Relaxed surfaces of Zn2AgGaO4 (Pmn21)

Miller indices refer to the conventional cell with roughly a = 6.7 Å, b = 5.6 Å, c = 5.3 Å. A slab's termination, or an adsorbate's site, needn't be the most stable one. Unless it was free, the lattice is the bulk crystal's, which may come from another functional.

A (110) slab (6 Ag, 6 Ga, 24 O and 12 Zn atoms), relaxed in r2SCAN:
48
Lattice="5.389 0 0 0 8.7519 0 0 0 26.5865" pbc="T T F"
Ag 2.479 7.745 7.255
O 0.406 8.283 7.291
O 3.655 6.036 7.74
Zn 0.054 6.532 7.913
O 0.793 2.375 8.444
Ga 0.075 0.698 8.641
Zn 2.626 2.303 8.79
O 3.632 0.714 8.912
O 0.973 5.318 9.085
Ga 2.808 5.47 9.243
O 3.517 3.796 9.577
Zn 0.073 3.686 9.687
O 0.861 0.144 10.264
Zn 2.797 8.515 10.426
O 3.098 6.585 10.721
Ag 0.039 6.808 10.813
Ag 2.693 2.905 11.615
O 0.374 3.026 11.583
Zn 0.092 1.057 11.827
O 3.533 0.785 11.974
Zn 2.773 5.964 12.577
O 0.817 5.844 12.77
Ga 0.079 4.171 13.013
O 3.636 4.322 13.247
O 0.942 0.095 13.339
Ga 2.774 0.246 13.574
O 3.512 7.324 13.816
Zn 0.079 7.204 14.01
O 0.838 3.632 14.613
Zn 2.787 3.359 14.759
O 3.069 1.39 15.004
Ag 5.388 1.511 14.972
Ag 2.733 6.36 15.773
O 0.403 6.583 15.865
Zn 0.102 4.654 16.161
O 3.556 4.272 16.323
Zn 2.768 0.731 16.899
O 0.823 0.62 17.009
Ga 0.113 7.699 17.344
O 3.668 7.85 17.501
O 0.937 3.702 17.674
Zn 5.321 2.113 17.797
Ga 2.77 3.718 17.946
O 3.488 2.041 18.143
Zn 2.748 6.636 18.674
O 0.96 7.132 18.846
O 3.101 4.885 19.296
Ag 5.173 5.423 19.331

A (230) slab (14 Ag, 14 Ga, 56 O and 28 Zn atoms), relaxed in r2SCAN:
112
Lattice="5.389 0 0 0 23.1401 0 0 0 27.4158" pbc="T T F"
Ag 2.593 22.221 7.198
O 3.83 20.513 7.319
O 0.534 22.764 7.338
Zn 0.243 20.901 7.574
O 1.191 19.424 8.385
Ga 3.027 19.559 8.641
O 3.84 17.939 8.736
Ag 2.427 7.701 8.778
Ga 0.136 0.515 8.866
O 0.365 8.254 8.916
O 0.837 2.205 9.013
O 3.636 5.963 8.964
O 3.691 0.499 9.129
Zn 0.039 6.414 9.235
Zn 0.253 17.988 9.19
Zn 2.675 2.074 9.322
Ag 2.608 16.832 10.068
O 0.964 5.006 10.163
Ga 2.801 5.119 10.338
O 3.164 20.447 10.329
O 3.532 3.421 10.369
Ga 5.383 9.177 10.436
Zn 2.85 22.391 10.414
O 0.904 22.798 10.365
Zn 0.089 3.279 10.451
O 0.675 10.88 10.549
Ag 0.111 20.651 10.457
O 3.344 14.758 10.642
O 3.545 9.173 10.673
O 0.452 16.768 10.719
Zn 2.518 10.749 10.84
Zn 5.156 14.977 10.878
O 0.776 13.646 11.785
O 0.794 8.341 11.927
O 3.36 12.101 11.9
O 3.081 5.975 11.984
Zn 2.731 7.924 11.968
Zn 5.305 11.892 12.032
Ga 2.607 13.799 11.978
Zn 2.8 19.489 12.031
Zn 0.125 0.308 12.057
Ag 0.032 6.163 12.149
O 3.564 23.133 12.131
Ag 2.723 2.135 12.203
O 0.401 2.292 12.201
O 0.826 19.366 12.243
Ga 0.052 17.695 12.298
O 3.611 17.755 12.446
O 0.96 22.214 13.369
O 3.522 20.62 13.52
Ga 2.796 22.315 13.606
Zn 2.784 5.008 13.694
O 3.489 8.647 13.668
Zn 0.058 8.932 13.668
Ag 2.564 10.766 13.676
O 2.934 14.561 13.66
Ag 5.258 14.725 13.74
Zn 2.753 16.559 13.748
O 0.795 16.844 13.748
Zn 0.09 20.483 13.722
Ga 0.102 3.175 13.809
O 0.239 10.93 13.755
O 0.827 4.87 13.895
O 3.654 3.277 14.047
O 0.917 7.735 14.97
Ga 2.746 7.796 15.118
O 3.095 0.059 15.215
Ag 0.028 0.215 15.212
O 3.52 6.125 15.173
O 0.869 2.358 15.285
Ag 2.726 19.328 15.267
Zn 2.819 2.042 15.359
Zn 0.105 6.002 15.384
Ga 5.302 11.692 15.438
Zn 2.611 13.599 15.384
Zn 0.037 17.567 15.448
O 0.386 19.515 15.432
O 0.666 13.389 15.516
O 3.489 17.15 15.488
O 3.47 11.845 15.631
Zn 2.462 10.514 16.538
Zn 5.212 14.742 16.576
O 3.147 8.723 16.697
O 0.85 16.318 16.743
O 0.649 10.733 16.774
O 3.37 14.611 16.867
Zn 0.156 3.1 17.002
Ag 2.805 4.84 16.959
Ga 2.689 16.314 16.98
O 0.837 22.07 17.047
Zn 2.784 22.212 16.965
O 3.598 2.693 17.051
O 0.47 5.043 17.087
Ga 0.106 20.372 17.078
Ag 5.302 8.659 17.348
O 3.658 20.484 17.253
Zn 5.37 0.277 18.094
Zn 2.948 7.503 18.226
Zn 2.733 19.077 18.181
O 0.996 1.852 18.286
O 3.532 0.146 18.403
Ga 2.83 1.836 18.55
O 3.059 17.237 18.5
O 0.942 19.528 18.452
Ag 5.121 17.79 18.638
O 1.145 7.551 18.68
Ga 0.333 5.932 18.775
O 3.886 6.066 19.031
Zn 2.937 4.59 19.842
O 3.229 2.726 20.078
O 1.136 4.978 20.097
Ag 5.288 3.27 20.218

A (120) slab (8 Ag, 8 Ga, 32 O and 16 Zn atoms), relaxed in r2SCAN:
64
Lattice="5.389 0 0 0 14.6302 0 0 0 25.4884" pbc="T T F"
O 3.791 3.754 7.261
Ag 2.534 5.447 7.293
O 0.479 5.987 7.49
Zn 0.207 4.102 7.556
O 1.158 2.551 8.206
O 3.818 1.041 8.394
Ga 2.995 2.654 8.468
Zn 0.229 1.036 8.862
Ga 0.058 6.725 9.093
O 3.608 6.71 9.332
O 0.735 8.404 9.418
Ag 2.615 14.402 9.604
Zn 2.581 8.255 9.68
O 3.379 12.285 9.933
O 3.13 3.367 10.237
Zn 5.192 12.48 10.202
O 0.454 14.291 10.243
Ag 0.08 3.535 10.431
Zn 2.782 5.3 10.448
O 0.834 5.706 10.481
O 3.404 9.498 10.883
O 0.813 11.045 10.936
Zn 5.35 9.269 10.982
Ga 2.646 11.175 11.148
Zn 2.796 2.199 11.814
Ga 0.062 0.405 11.921
O 3.619 0.442 12.06
O 0.826 2.074 12.057
O 3.511 5.844 12.232
Zn 0.082 6.138 12.269
Ag 2.603 7.954 12.487
O 0.274 8.11 12.585
O 2.969 11.756 12.904
Ag 5.298 11.911 13.002
Zn 2.776 13.728 13.219
O 0.817 14.021 13.257
O 3.52 3.162 13.432
O 0.924 4.793 13.429
Ga 2.756 4.831 13.568
Zn 0.102 3.036 13.674
Ga 5.34 8.69 14.341
Zn 2.656 10.597 14.506
O 3.507 8.82 14.552
O 0.71 10.368 14.605
O 3.529 14.16 15.007
Zn 0.087 14.566 15.04
Ag 2.774 1.7 15.058
O 3.148 5.575 15.245
O 0.435 1.868 15.251
Zn 2.497 7.386 15.287
O 0.685 7.581 15.555
Zn 5.276 11.61 15.809
Ag 5.309 5.463 15.884
O 3.429 11.462 16.071
O 0.914 13.155 16.156
Ga 2.753 13.141 16.395
Zn 2.923 4.2 16.626
Ga 0.301 2.581 17.02
O 1.124 4.195 17.095
O 3.853 2.685 17.282
Zn 2.901 1.134 17.932
O 3.173 13.879 17.999
O 1.097 1.481 18.228
Ag 5.228 14.418 18.195

A (010) slab (4 Ag, 4 Ga, 16 O and 8 Zn atoms), relaxed in r2SCAN:
32
Lattice="5.389 0 0 0 6.7687 0 0 0 23.7479" pbc="T T F"
O 3.594 1.919 7.281
O 3.594 4.85 7.281
Zn 0.005 1.752 7.673
O 0.986 3.384 7.712
Zn 0.005 5.017 7.673
Ag 2.703 0 7.778
Ga 2.819 3.384 7.993
O 0.445 0 8.374
O 3.024 3.384 9.885
Ag 5.338 3.384 10.118
Ga 0.049 0 10.208
O 3.609 0 10.358
Zn 2.767 1.683 10.869
Zn 2.767 5.086 10.869
O 0.807 1.46 11.028
O 0.807 5.309 11.028
O 3.502 1.924 12.72
O 3.502 4.845 12.72
Zn 0.072 1.702 12.879
Zn 0.072 5.067 12.879
O 0.914 3.384 13.39
Ga 2.743 3.384 13.54
Ag 2.644 0 13.63
O 0.329 0 13.863
O 3.14 3.384 15.374
Ga 0.125 0 15.755
O 3.681 0 16.036
Ag 0.008 3.384 15.97
Zn 2.7 1.632 16.075
Zn 2.7 5.136 16.075
O 0.899 1.465 16.467
O 0.899 5.303 16.467
